Relaxed structures from a DFT study of these cases:
- the reaction Hf(NMe2)2* + F* + HNMe2(g) → Hf(NMe2)3* + HF(g) at a top Hf atom (originally bonded to already come out onto the surface, 6.3 Å from its site, and has 6 F) on fluorinated monoclinic HfO2(-111), with 18.3 F per nm²
- the reaction Hf(NMe2)3* + F* → Hf vacancy + HfF(NMe2)3(g) at a top Hf atom (originally bonded to already come out onto the surface, 6.3 Å from its site, and has 6 F) on fluorinated monoclinic HfO2(-111), with 18.3 F per nm²
- the reaction Hf* + 4 F* → Hf vacancy + HfF4(g) at a top Hf atom (originally bonded to already come out onto the surface, 6.3 Å from its site, and has 6 F) on fluorinated monoclinic HfO2(-111), with 18.3 F per nm²
- the reaction Hf* + 4 F* + 3 HNMe2(g) → Hf vacancy + HfF(NMe2)3(g) + 3 HF(g) at a top Hf atom (originally bonded to already come out onto the surface, 6.3 Å from its site, and has 6 F) on fluorinated monoclinic HfO2(-111), with 18.3 F per nm²
- the reaction Hf(NMe2)2* + F* + Ga(NMe2)3(g) → Hf(NMe2)3* + GaF(NMe2)2(g) at a top Hf atom (originally bonded to already come out onto the surface, 6.3 Å from its site, and has 6 F) on fluorinated monoclinic HfO2(-111), with 18.3 F per nm²
- the reaction Hf* + 4 F* + 3 Ga(NMe2)3(g) → Hf vacancy + HfF(NMe2)3(g) + 3 GaF(NMe2)2(g) at a top Hf atom (originally bonded to already come out onto the surface, 6.3 Å from its site, and has 6 F) on fluorinated monoclinic HfO2(-111), with 18.3 F per nm²
- a top Hf atom (originally bonded to already come out onto the surface, 6.3 Å from its site, and has 6 F) carrying 2 NMe2 (the surface has 2 F fewer) on fluorinated monoclinic HfO2(-111), with 18.3 F per nm²
- a top Hf atom (originally bonded to already come out onto the surface, 6.3 Å from its site, and has 6 F) carrying 3 NMe2 (the surface has 3 F fewer) on fluorinated monoclinic HfO2(-111), with 18.3 F per nm²

They can include metastable forms and reference structures, such as a clean host or a free molecule. Learned potentials proposed many of the starting structures, and made any amorphous part.

A slab (C6F45H18Hf36N3O48), relaxed in r2SCAN+rVV10 with the first 48 atoms held:
156
Lattice="11.8704 0 0 -4.9449 11.0328 0 0 0 30" pbc="T T F"
F 9.338 1.95 6.002
F 3.736 5.632 6
F -1.868 9.308 6
F 6.496 1.331 6.55
F 0.893 5.012 6.549
F 7.156 8.689 6.55
F 2.478 2.904 6.79
F 8.741 6.584 6.793
F 3.136 10.257 6.793
F -0.059 2.375 6.91
F 6.208 6.051 6.912
F 0.603 9.726 6.913
F 7.902 3.656 7.112
F 2.297 7.333 7.113
F -3.308 11.009 7.113
F 10.588 0.273 7.436
F 4.982 3.952 7.436
F -0.624 7.63 7.437
O 4.238 0.622 7.831
Hf 9.644 2.478 7.787
O -1.368 4.301 7.831
Hf 4.039 6.155 7.787
O 4.898 7.978 7.832
Hf -1.566 9.832 7.787
Hf 6.326 0.195 8.047
Hf 0.721 3.875 8.045
Hf 6.986 7.552 8.046
Hf 3.796 2.488 8.232
Hf -1.809 6.166 8.234
Hf 4.457 9.844 8.233
F 8.348 0.873 8.5
F 2.743 4.551 8.499
F -2.862 8.229 8.502
Hf 0.484 0.349 8.714
Hf 6.749 4.027 8.713
Hf 1.143 7.705 8.713
F 1.806 2.053 8.871
O 5.873 2.157 8.941
F 8.072 5.729 8.873
O 0.267 5.835 8.941
F 2.467 9.407 8.875
O 6.533 9.512 8.942
O -0.677 2.062 9.205
O 5.588 5.74 9.205
O -0.017 9.419 9.206
O 8.494 3.226 9.455
O 2.889 6.904 9.455
O -2.716 10.583 9.456
O 4.476 10.279 10.147
O 3.79 2.928 10.175
O -1.8 6.541 10.181
O 6.536 0.204 10.452
O 0.972 3.832 10.477
O 7.3 7.563 10.488
O 0.237 0.241 10.78
O 6.468 3.947 10.82
O 0.861 7.62 10.808
Hf 5.461 2.001 11.11
Hf -0.072 5.618 11.092
Hf 6.146 9.316 11.07
O 4.886 7.763 11.169
Hf -0.329 2.232 11.304
Hf 5.991 5.991 11.326
Hf 0.368 9.656 11.296
O 4.173 0.427 11.358
O 9.579 1.685 11.474
Hf 8.512 3.493 11.533
O -1.338 4.04 11.479
Hf 2.937 7.157 11.511
Hf -2.697 10.846 11.498
Hf 8.3 0.133 11.649
O 4.064 5.364 11.595
O -1.605 9.063 11.581
Hf 2.726 3.819 11.744
Hf -2.855 7.438 11.706
O 8.057 5.534 12.021
O 2.424 9.232 11.952
O 1.748 1.898 12.079
O 1.671 5.601 12.237
O 7.193 1.924 12.28
O -3.991 9.301 12.364
O -1.123 6.561 12.607
O 5.09 10.222 12.565
O 4.354 2.841 12.673
O -0.387 1.398 13.315
O 0.509 9.988 13.338
O 6.09 6.373 13.363
O 3.492 7.596 13.507
O 8.654 3.63 13.6
O 8.04 0.062 13.766
O -2.466 10.957 13.846
O -3.174 7.264 13.863
O 2.284 3.653 13.977
F 6.202 3.869 14.015
F 0.921 7.477 13.983
Hf 2.314 9.182 14.094
Hf 1.361 1.754 14.21
Hf 7.75 5.365 14.211
F 0.036 5.004 14.29
Hf 10.272 0 14.366
F 5.54 1.403 14.474
F 6.304 8.785 14.49
Hf -3.459 9.174 14.535
Hf 7.768 2.048 14.575
Hf 4.307 3.371 14.631
Hf -1.092 6.855 14.552
O 3.963 5.318 14.924
O -1.428 8.821 14.862
Hf -0.592 10.708 14.935
Hf 1.869 5.588 15.026
Hf 4.909 7.143 14.966
O 9.511 1.517 15.224
F -4.605 10.925 15.233
F 3.26 1.697 15.35
F 4.115 9.444 15.263
F -2.378 5.574 15.43
F 6.648 6.11 15.739
F 1.195 9.833 15.705
F 0.553 2.456 15.775
F 2.662 7.376 15.759
F 7.694 3.769 15.876
F 0.22 6.554 16.105
F -3.696 8.67 16.348
F 7.087 1.412 16.369
F 5.156 3.192 16.416
F 1.98 4.599 16.611
F 5.047 7.646 16.802
F -1.066 10.694 16.775
H -1.4 3.507 17.413
H 9.233 4.754 17.641
Hf 6.846 2.955 18
C 9.738 3.916 18.124
H 4.45 5.854 18.186
H 2.158 10.992 18.241
H 4.107 4.124 18.386
N 8.784 2.91 18.554
H 10.207 1.35 18.671
H 6.723 6.699 18.728
H 0.516 10.547 18.721
N 6.116 4.674 18.763
C 4.69 4.961 18.776
C 6.335 0.116 18.999
H -1.575 4.319 18.982
N 5.988 1.523 19.124
C 9.451 1.855 19.291
C 6.864 5.787 19.322
H 7.929 5.556 19.361
H 8.737 1.109 19.637
H 4.343 5.149 19.803
H 4.049 1.166 19.887
H 1.775 10.756 19.951
C 4.972 1.703 20.146
H 9.972 2.257 20.171
H 4.735 2.758 20.277
H 6.534 6.004 20.348
H 5.318 1.314 21.113

A slab (C6F45H18Hf36N3O48), relaxed in r2SCAN+rVV10 with the first 48 atoms held:
156
Lattice="11.8704 0 0 -4.9449 11.0328 0 0 0 30" pbc="T T F"
F 9.338 1.95 6.002
F 3.736 5.632 6
F -1.868 9.308 6
F 6.496 1.331 6.55
F 0.893 5.012 6.549
F 7.156 8.689 6.55
F 2.478 2.904 6.79
F 8.741 6.584 6.793
F 3.136 10.257 6.793
F -0.059 2.375 6.91
F 6.208 6.051 6.912
F 0.603 9.726 6.913
F 7.902 3.656 7.112
F 2.297 7.333 7.113
F -3.308 11.009 7.113
F 10.588 0.273 7.436
F 4.982 3.952 7.436
F -0.624 7.63 7.437
O 4.238 0.622 7.831
Hf 9.644 2.478 7.787
O -1.368 4.301 7.831
Hf 4.039 6.155 7.787
O 4.898 7.978 7.832
Hf -1.566 9.832 7.787
Hf 6.326 0.195 8.047
Hf 0.721 3.875 8.045
Hf 6.986 7.552 8.046
Hf 3.796 2.488 8.232
Hf -1.809 6.166 8.234
Hf 4.457 9.844 8.233
F 8.348 0.873 8.5
F 2.743 4.551 8.499
F -2.862 8.229 8.502
Hf 0.484 0.349 8.714
Hf 6.749 4.027 8.713
Hf 1.143 7.705 8.713
F 1.806 2.053 8.871
O 5.873 2.157 8.941
F 8.072 5.729 8.873
O 0.267 5.835 8.941
F 2.467 9.407 8.875
O 6.533 9.512 8.942
O -0.677 2.062 9.205
O 5.588 5.74 9.205
O -0.017 9.419 9.206
O 8.494 3.226 9.455
O 2.889 6.904 9.455
O -2.716 10.583 9.456
O 4.476 10.279 10.148
O 3.789 2.924 10.175
O -1.799 6.543 10.18
O 6.536 0.205 10.453
O 0.973 3.833 10.479
O 7.3 7.565 10.488
O 0.236 0.239 10.78
O 6.468 3.946 10.82
O 0.861 7.619 10.809
Hf 5.461 2.002 11.109
Hf -0.072 5.619 11.094
Hf 6.146 9.316 11.072
O 4.886 7.764 11.166
Hf -0.328 2.23 11.306
Hf 5.99 5.991 11.325
Hf 0.368 9.656 11.299
O 4.174 0.428 11.362
O 9.579 1.683 11.477
Hf 8.514 3.494 11.53
O -1.337 4.04 11.475
Hf 2.937 7.158 11.51
Hf -2.697 10.847 11.498
O 4.059 5.364 11.585
O -1.605 9.064 11.583
Hf 8.301 0.129 11.652
Hf 2.725 3.818 11.743
Hf -2.855 7.437 11.706
O 8.059 5.535 12.017
O 2.421 9.233 11.951
O 1.749 1.892 12.077
O 1.671 5.601 12.25
O 7.194 1.922 12.284
O -3.99 9.303 12.367
O -1.127 6.558 12.607
O 5.091 10.22 12.57
O 4.357 2.851 12.669
O -0.387 1.398 13.318
O 0.508 9.987 13.343
O 6.09 6.368 13.355
O 3.494 7.601 13.498
O 8.655 3.633 13.594
O 8.038 0.056 13.771
O -3.175 7.262 13.866
O -2.464 10.959 13.858
O 2.277 3.643 13.969
F 6.209 3.86 14.023
F 0.911 7.478 13.97
Hf 2.312 9.177 14.097
Hf 1.36 1.751 14.216
Hf 7.752 5.363 14.207
F 0.025 4.997 14.284
Hf 10.266 0.003 14.372
F 5.516 1.409 14.459
F 6.309 8.768 14.499
Hf -3.459 9.174 14.536
Hf 7.758 2.051 14.56
Hf 4.3 3.373 14.628
Hf -1.096 6.852 14.554
O 3.952 5.323 14.882
O -1.43 8.819 14.868
Hf -0.589 10.705 14.943
Hf 1.864 5.591 14.995
Hf 4.904 7.142 14.964
O 9.502 1.528 15.208
F -4.611 10.918 15.233
F 4.126 9.431 15.27
F 3.261 1.706 15.37
F -2.379 5.571 15.439
F 6.633 6.096 15.722
F 2.647 7.386 15.734
F 1.201 9.83 15.709
F 0.553 2.443 15.786
F 7.719 3.758 15.885
F 0.224 6.551 16.095
F 7.036 1.413 16.336
F 5.17 3.283 16.412
F -3.696 8.677 16.353
F 2.002 4.6 16.581
F 4.999 7.556 16.824
F -1.035 10.691 16.789
H 9.916 0.731 17.83
H 8.603 5.355 17.761
H 8.227 0.192 17.932
Hf 6.826 2.928 17.984
H 7.444 6.678 17.991
C 8.997 0.778 18.436
H 3.838 3.21 18.422
C 7.858 5.77 18.445
H 3.4 1.498 18.54
N 8.578 2.152 18.645
H 10.548 2.92 18.748
N 6.819 4.799 18.74
N 5.416 1.931 19.017
C 4.008 2.294 18.99
H 5.339 6.25 19.148
C 9.623 2.883 19.342
H 9.22 0.283 19.392
H 8.387 6.07 19.362
H 0.116 10.914 19.385
H 9.309 3.903 19.556
C 5.819 5.382 19.619
H 6.673 0.466 19.85
C 5.617 0.73 19.808
H 5.05 4.652 19.872
H 3.63 2.464 20.008
H 9.867 2.401 20.298
H 6.275 5.724 20.558
H 5.265 0.874 20.839

A slab (C6F45H18Hf36N3O48), relaxed in r2SCAN+rVV10 with the first 48 atoms held:
156
Lattice="11.8704 0 0 -4.9449 11.0328 0 0 0 30" pbc="T T F"
F 9.338 1.95 6.002
F 3.736 5.632 6
F -1.868 9.308 6
F 6.496 1.331 6.55
F 0.893 5.012 6.549
F 7.156 8.689 6.55
F 2.478 2.904 6.79
F 8.741 6.584 6.793
F 3.136 10.257 6.793
F -0.059 2.375 6.91
F 6.208 6.051 6.912
F 0.603 9.726 6.913
F 7.902 3.656 7.112
F 2.297 7.333 7.113
F -3.308 11.009 7.113
F 10.588 0.273 7.436
F 4.982 3.952 7.436
F -0.624 7.63 7.437
O 4.238 0.622 7.831
Hf 9.644 2.478 7.787
O -1.368 4.301 7.831
Hf 4.039 6.155 7.787
O 4.898 7.978 7.832
Hf -1.566 9.832 7.787
Hf 6.326 0.195 8.047
Hf 0.721 3.875 8.045
Hf 6.986 7.552 8.046
Hf 3.796 2.488 8.232
Hf -1.809 6.166 8.234
Hf 4.457 9.844 8.233
F 8.348 0.873 8.5
F 2.743 4.551 8.499
F -2.862 8.229 8.502
Hf 0.484 0.349 8.714
Hf 6.749 4.027 8.713
Hf 1.143 7.705 8.713
F 1.806 2.053 8.871
O 5.873 2.157 8.941
F 8.072 5.729 8.873
O 0.267 5.835 8.941
F 2.467 9.407 8.875
O 6.533 9.512 8.942
O -0.677 2.062 9.205
O 5.588 5.74 9.205
O -0.017 9.419 9.206
O 8.494 3.226 9.455
O 2.889 6.904 9.455
O -2.716 10.583 9.456
O 3.797 2.928 10.182
O -1.794 6.553 10.172
O 4.473 10.273 10.164
O 6.572 0.21 10.481
O 0.986 3.843 10.503
O 7.284 7.566 10.482
O 0.23 0.245 10.787
O 6.467 3.943 10.817
O 0.873 7.622 10.813
Hf 5.454 1.996 11.125
Hf -0.071 5.623 11.097
Hf 6.14 9.329 11.102
O 4.873 7.769 11.206
O 4.176 0.416 11.266
Hf -0.332 2.238 11.314
Hf 5.989 6 11.321
Hf 0.381 9.669 11.294
O -1.35 4.051 11.43
O 9.569 1.695 11.472
Hf 8.514 3.512 11.494
Hf 2.933 7.151 11.509
Hf -2.686 10.847 11.492
O 4.062 5.35 11.599
O -1.578 9.06 11.59
Hf 8.338 0.121 11.693
Hf -2.855 7.447 11.693
Hf 2.747 3.795 11.766
O 8.043 5.545 12.004
O 2.448 9.227 11.989
O 1.727 1.886 12.062
O 7.199 1.935 12.315
O 1.665 5.599 12.293
O -3.968 9.294 12.342
O -1.153 6.539 12.593
O 5.139 10.234 12.63
O 4.355 2.747 12.712
O 6.099 6.426 13.345
O 0.558 10.15 13.315
O -0.444 1.529 13.363
O 3.35 7.46 13.535
O 8.678 3.667 13.559
O -2.395 10.983 13.749
O 8.1 0.115 13.84
O 2.298 3.666 13.945
F 6.165 3.923 13.917
O -3.18 7.266 13.857
F 0.831 7.58 13.869
Hf 2.284 9.179 14.109
Hf 1.382 1.776 14.179
Hf 7.724 5.398 14.196
F 0.023 5.045 14.276
Hf 10.249 0.099 14.485
Hf 7.73 2.165 14.454
Hf -1.131 6.854 14.546
F 6.37 8.776 14.531
Hf -3.42 9.201 14.502
Hf 4.3 3.455 14.705
F 5.721 1.478 14.819
Hf 1.909 5.753 14.787
O -1.394 8.852 14.787
O 3.979 5.397 14.876
Hf -0.599 10.756 14.907
Hf 4.927 7.213 14.954
F -4.452 10.968 15.027
F 4.125 9.302 15.095
F 3.285 1.683 15.294
O 9.404 1.672 15.362
F -2.422 5.558 15.437
F 6.651 6.145 15.729
F 2.521 7.533 15.729
F 1.191 9.908 15.698
F 0.538 2.366 15.799
F 7.555 3.663 15.794
F 0.209 6.667 16.027
F -3.61 8.723 16.329
F 1.944 4.733 16.379
F 4.912 3.333 16.5
F 5.53 10.761 16.458
F -1.128 10.667 16.733
F 4.923 7.527 16.826
H -0.85 4.868 17.374
Hf 9.745 1.465 17.64
H 5.867 0.711 17.674
H 6.69 2.277 17.694
H -0.075 3.352 17.829
H 8.607 5.199 17.912
N 7.953 0.608 17.993
H 2.153 9.71 18.048
C 6.676 1.284 18.144
C -0.866 4.054 18.107
N 9.7 3.406 18.16
H 3.894 9.753 18.344
H 6.286 9.763 18.277
C 2.957 10.283 18.525
H 7.696 3.863 18.624
C 8.676 4.337 18.589
N 11.028 0.708 19.021
H -4.125 10.432 19.008
H -0.595 4.481 19.083
C 6.649 10.4 19.079
H 6.403 1.401 19.202
H 8.902 4.725 19.591
H 2.771 10.287 19.607
H 6.399 9.918 20.034
H 0.738 1.593 20.124
C -0.355 1.476 20.159
H -0.808 2.465 20.193
H 11.275 0.964 21.1

A slab (C6F45H18Hf36N3O48), relaxed in r2SCAN+rVV10 with the first 48 atoms held:
156
Lattice="11.8704 0 0 -4.9449 11.0328 0 0 0 30" pbc="T T F"
F 9.338 1.95 6.002
F 3.736 5.632 6
F -1.868 9.308 6
F 6.496 1.331 6.55
F 0.893 5.012 6.549
F 7.156 8.689 6.55
F 2.478 2.904 6.79
F 8.741 6.584 6.793
F 3.136 10.257 6.793
F -0.059 2.375 6.91
F 6.208 6.051 6.912
F 0.603 9.726 6.913
F 7.902 3.656 7.112
F 2.297 7.333 7.113
F -3.308 11.009 7.113
F 10.588 0.273 7.436
F 4.982 3.952 7.436
F -0.624 7.63 7.437
O 4.238 0.622 7.831
Hf 9.644 2.478 7.787
O -1.368 4.301 7.831
Hf 4.039 6.155 7.787
O 4.898 7.978 7.832
Hf -1.566 9.832 7.787
Hf 6.326 0.195 8.047
Hf 0.721 3.875 8.045
Hf 6.986 7.552 8.046
Hf 3.796 2.488 8.232
Hf -1.809 6.166 8.234
Hf 4.457 9.844 8.233
F 8.348 0.873 8.5
F 2.743 4.551 8.499
F -2.862 8.229 8.502
Hf 0.484 0.349 8.714
Hf 6.749 4.027 8.713
Hf 1.143 7.705 8.713
F 1.806 2.053 8.871
O 5.873 2.157 8.941
F 8.072 5.729 8.873
O 0.267 5.835 8.941
F 2.467 9.407 8.875
O 6.533 9.512 8.942
O -0.677 2.062 9.205
O 5.588 5.74 9.205
O -0.017 9.419 9.206
O 8.494 3.226 9.455
O 2.889 6.904 9.455
O -2.716 10.583 9.456
O 3.797 2.927 10.182
O -1.794 6.553 10.172
O 4.473 10.273 10.165
O 6.572 0.21 10.481
O 0.986 3.843 10.503
O 7.284 7.566 10.482
O 0.23 0.245 10.787
O 6.467 3.943 10.817
O 0.873 7.622 10.813
Hf 5.454 1.996 11.125
Hf -0.071 5.623 11.097
Hf 6.14 9.329 11.102
O 4.873 7.769 11.206
O 4.175 0.416 11.266
Hf -0.332 2.238 11.314
Hf 5.989 6 11.321
Hf 0.381 9.669 11.294
O -1.35 4.051 11.429
O 9.569 1.695 11.471
Hf 8.514 3.512 11.493
Hf 2.933 7.151 11.509
Hf -2.686 10.847 11.493
O 4.062 5.349 11.598
O -1.578 9.06 11.59
Hf 8.338 0.121 11.693
Hf -2.854 7.447 11.693
Hf 2.746 3.795 11.766
O 8.043 5.545 12.004
O 2.448 9.227 11.99
O 1.727 1.885 12.063
O 7.2 1.936 12.315
O 1.665 5.599 12.293
O -3.968 9.294 12.341
O -1.153 6.539 12.593
O 5.139 10.234 12.631
O 4.355 2.746 12.712
O 6.099 6.426 13.345
O 0.558 10.15 13.315
O -0.446 1.53 13.364
O 3.35 7.459 13.535
O 8.68 3.667 13.558
O -2.395 10.982 13.75
O 8.101 0.115 13.84
O 2.298 3.665 13.945
F 6.165 3.922 13.914
O -3.181 7.266 13.857
F 0.831 7.581 13.869
Hf 2.284 9.179 14.109
Hf 1.38 1.777 14.181
Hf 7.724 5.399 14.196
F 0.023 5.045 14.276
Hf 10.248 0.099 14.486
Hf 7.73 2.166 14.452
Hf -1.131 6.853 14.546
F 6.371 8.775 14.53
Hf -3.419 9.201 14.502
Hf 4.3 3.455 14.704
F 5.721 1.478 14.818
Hf 1.909 5.753 14.788
O -1.394 8.851 14.787
O 3.979 5.397 14.875
Hf -0.6 10.756 14.907
Hf 4.927 7.213 14.953
F -4.452 10.968 15.026
F 4.126 9.303 15.095
F 3.285 1.683 15.294
O 9.4 1.671 15.365
F -2.422 5.558 15.437
F 6.652 6.147 15.728
F 2.521 7.534 15.729
F 1.191 9.908 15.699
F 0.536 2.366 15.801
F 7.555 3.666 15.79
F 0.21 6.667 16.027
F -3.61 8.724 16.33
F 1.945 4.733 16.379
F 4.917 3.331 16.498
F 5.533 10.76 16.458
F -1.13 10.667 16.733
F 4.922 7.525 16.826
H -0.882 4.882 17.379
Hf 9.749 1.468 17.64
H 5.882 0.677 17.671
H 6.694 2.25 17.677
H -0.095 3.371 17.83
H 8.576 5.193 17.909
N 7.967 0.593 18
C 6.684 1.262 18.138
C -0.892 4.066 18.11
H 2.187 9.687 18.055
N 9.679 3.408 18.161
H 6.322 9.781 18.274
H 3.923 9.752 18.378
C 2.977 10.272 18.541
H 7.671 3.851 18.617
C 8.648 4.332 18.586
N 11.043 0.724 19.018
H -4.099 10.463 19.015
H -0.624 4.492 19.087
C 6.675 10.421 19.079
H 6.405 1.389 19.193
H 8.867 4.722 19.59
H 2.773 10.282 19.619
H 6.424 9.937 20.033
H 0.746 1.634 20.113
C -0.344 1.499 20.153
H -0.813 2.481 20.191
H 11.298 0.983 21.095

A slab (C6F45H18Hf36N3O48), relaxed in r2SCAN+rVV10 with the first 48 atoms held:
156
Lattice="11.8704 0 0 -4.9449 11.0328 0 0 0 30" pbc="T T F"
F 9.338 1.95 6.002
F 3.736 5.632 6
F -1.868 9.308 6
F 6.496 1.331 6.55
F 0.893 5.012 6.549
F 7.156 8.689 6.55
F 2.478 2.904 6.79
F 8.741 6.584 6.793
F 3.136 10.257 6.793
F -0.059 2.375 6.91
F 6.208 6.051 6.912
F 0.603 9.726 6.913
F 7.902 3.656 7.112
F 2.297 7.333 7.113
F -3.308 11.009 7.113
F 10.588 0.273 7.436
F 4.982 3.952 7.436
F -0.624 7.63 7.437
O 4.238 0.622 7.831
Hf 9.644 2.478 7.787
O -1.368 4.301 7.831
Hf 4.039 6.155 7.787
O 4.898 7.978 7.832
Hf -1.566 9.832 7.787
Hf 6.326 0.195 8.047
Hf 0.721 3.875 8.045
Hf 6.986 7.552 8.046
Hf 3.796 2.488 8.232
Hf -1.809 6.166 8.234
Hf 4.457 9.844 8.233
F 8.348 0.873 8.5
F 2.743 4.551 8.499
F -2.862 8.229 8.502
Hf 0.484 0.349 8.714
Hf 6.749 4.027 8.713
Hf 1.143 7.705 8.713
F 1.806 2.053 8.871
O 5.873 2.157 8.941
F 8.072 5.729 8.873
O 0.267 5.835 8.941
F 2.467 9.407 8.875
O 6.533 9.512 8.942
O -0.677 2.062 9.205
O 5.588 5.74 9.205
O -0.017 9.419 9.206
O 8.494 3.226 9.455
O 2.889 6.904 9.455
O -2.716 10.583 9.456
O 3.801 2.9 10.185
O -1.784 6.603 10.166
O 4.474 10.296 10.169
O 6.605 0.184 10.505
O 1.014 3.871 10.506
O 7.257 7.556 10.482
O 0.216 0.274 10.796
O 6.481 3.939 10.819
O 0.885 7.621 10.82
Hf 5.49 1.986 11.123
Hf -0.106 5.655 11.11
Hf 6.137 9.335 11.1
Hf -0.267 2.312 11.241
O 4.856 7.77 11.235
O 4.201 0.419 11.282
O -1.385 4.09 11.253
Hf 5.981 5.992 11.293
Hf 0.39 9.674 11.305
Hf 8.545 3.498 11.517
Hf 2.935 7.146 11.491
Hf -2.675 10.861 11.491
O 9.674 1.693 11.615
O 4.028 5.357 11.555
O -1.566 9.062 11.584
Hf -2.846 7.473 11.709
Hf 8.391 0.105 11.754
Hf 2.794 3.758 11.788
O 8.031 5.549 11.985
O 2.466 9.196 12.037
O 1.75 1.838 12.052
O 7.245 1.897 12.292
O 1.639 5.589 12.327
O -3.966 9.297 12.265
O -1.191 6.516 12.633
O 4.477 2.829 12.701
O 5.103 10.152 12.656
F -0.189 2.719 13.303
O 5.995 6.321 13.332
O 0.506 10.04 13.338
O 8.715 3.682 13.592
O 3.235 7.308 13.631
O -2.333 10.986 13.731
O 8.059 0.027 13.949
O 2.406 3.691 13.929
O -3.244 7.356 13.858
F 0.745 7.527 14.008
Hf 7.681 5.391 14.092
Hf 2.185 9.125 14.125
Hf 1.411 1.765 14.235
O 0.201 0.131 14.251
Hf -3.52 9.372 14.427
Hf 7.704 2.125 14.453
O 6.441 3.8 14.525
F 0.007 5.192 14.489
Hf 2.017 5.682 14.512
Hf -1.251 6.894 14.64
F 6.292 8.736 14.599
F 5.663 1.345 14.657
Hf 5.219 10.779 14.688
F 9.773 1.703 14.752
Hf 4.496 3.387 14.792
O -1.517 8.885 14.872
O 4.012 5.312 15.043
Hf 4.934 7.085 15.035
Hf -0.625 10.715 14.984
F 3.288 1.663 15.239
F 4 9.086 15.204
F 9.315 5.534 15.429
F 6.752 6.271 15.714
F 1.165 9.832 15.726
F 0.742 2.353 15.9
F 2.298 7.353 15.875
F 7.701 1.945 16.338
F -3.734 9.549 16.299
F 1.682 5.025 16.37
F -0.292 6.92 16.385
F 4.805 3.085 16.639
F 5.423 10.677 16.564
F -0.978 10.794 16.837
F 4.843 7.363 16.903
H -1.029 4.713 17.31
H 3.173 9.028 17.816
Hf 1.388 6.564 18
H 2.004 10.355 18.006
C -1.137 4.784 18.393
C 2.386 9.431 18.46
H 2.341 3.876 18.582
H -2.13 5.207 18.612
N 1.326 8.462 18.673
H -1.125 3.757 18.783
H 4.089 4.053 18.777
N -0.067 5.568 18.974
N 2.984 5.848 18.995
C 3.117 4.406 19.141
H -0.162 9.906 19.075
H 5.015 6.25 19.398
H 2.863 9.714 19.409
C 0.283 9.011 19.525
H 3.921 7.615 19.639
C 4.014 6.536 19.745
H -0.511 8.279 19.679
H 3.026 4.11 20.197
C -0.043 5.458 20.421
H 0.685 9.295 20.509
H 0.062 4.412 20.742
H 0.792 6.026 20.837
H 3.952 6.288 20.815
H -0.968 5.849 20.866
